Relaxed point defects in Ru2Si3 (Pbcn)

Each is one defect in a periodic cell, named by the atoms that it adds and removes. Nearby atoms may have rearranged, and its site needn't be the most stable one. Unless it was free, the lattice is the bulk crystal's, which may come from another functional.

One interstitial P atom (PRu32Si48, charge +4, atomic moments summing to 0.9 μB), loosely relaxed in r2SCAN:
81
Lattice="0 8.9462 -5.5363 0 8.9462 5.5363 11.0841 0 0" pbc="T T T"
P 3.542 8.624 -5.138
Si 7.167 8.208 -4.901
Ru 2.794 10.695 -4.278
Ru 5.52 9.667 -4.152
Ru 0.014 9.672 -4.146
Ru 8.343 10.65 -4.07
Si 1.133 12.146 -3.373
Si 4.458 7.565 -3.275
Si 9.368 8.286 -3.307
Si 4.708 11.561 -2.999
Si 1.966 9.46 -2.458
Si 3.556 14.009 -2.353
Si 6.442 6.352 -2.331
Si 0.724 6.499 -2.333
Si 10.231 10.809 -2.307
Si 3.583 5.135 -2.24
Si 9.365 5.246 -2.212
Si 7.234 9.683 -2.221
Ru 2.815 2.967 -1.455
Ru 2.767 11.826 -1.464
Ru 0.03 3.931 -1.447
Ru 5.549 4.106 -1.36
Ru 2.776 7.347 -1.415
Ru 0.015 8.606 -1.372
Ru 8.303 2.898 -1.314
Ru 8.358 7.369 -1.309
Ru 5.56 8.354 -1.323
Ru 8.288 11.832 -1.313
Ru 11.044 12.859 -1.321
Ru 5.523 13.074 -1.342
Si 4.628 1.64 -0.741
Si 3.864 9.769 -0.608
Si 1.738 14.132 -0.62
Si 0.912 1.874 -0.436
Si 7.555 5.07 -0.404
Si 1.677 5.225 -0.421
Si 9.142 9.542 -0.399
Si 7.444 14.056 -0.422
Si 4.732 15.239 -0.439
Si 10.18 15.346 -0.414
Si 0.843 10.837 -0.309
Si 4.744 6.429 -0.218
Si 6.328 11.238 -0.065
Si 10.271 7.091 0.319
Si 6.459 2.735 0.412
Si 1.951 8.42 0.528
Si 3.645 12.866 0.464
Si 9.965 3.216 0.584
Si 3.528 3.95 0.625
Si 7.027 8.139 0.615
Si 9.619 12.528 0.637
Si 0.926 16.519 0.675
Ru 2.733 10.697 1.324
Ru 2.751 15.05 1.337
Ru 5.532 4.899 1.414
Ru 11.081 5.137 1.391
Ru 2.829 6.27 1.353
Ru 11.076 9.373 1.401
Ru 5.522 9.696 1.423
Ru 0 14.208 1.386
Ru 8.224 6.262 1.463
Ru 8.338 10.699 1.465
Ru 5.487 14.031 1.452
Ru 8.269 15.17 1.455
Si 1.551 12.634 2.132
Si 3.976 8.186 2.24
Si 7.412 12.851 2.218
Si 7.491 3.937 2.278
Si 9.109 8.431 2.279
Si 4.793 11.717 2.333
Si 0.782 7.101 2.468
Si 6.319 6.472 3.047
Si 10.277 10.883 3.068
Si 9.401 5.179 3.168
Si 1.975 9.557 3.251
Si 7.083 9.849 3.357
Ru 2.697 7.325 4.152
Ru 8.267 7.369 4.209
Ru 5.441 8.393 4.229
Ru 11.047 8.582 4.174
Si 9.12 9.583 5.07
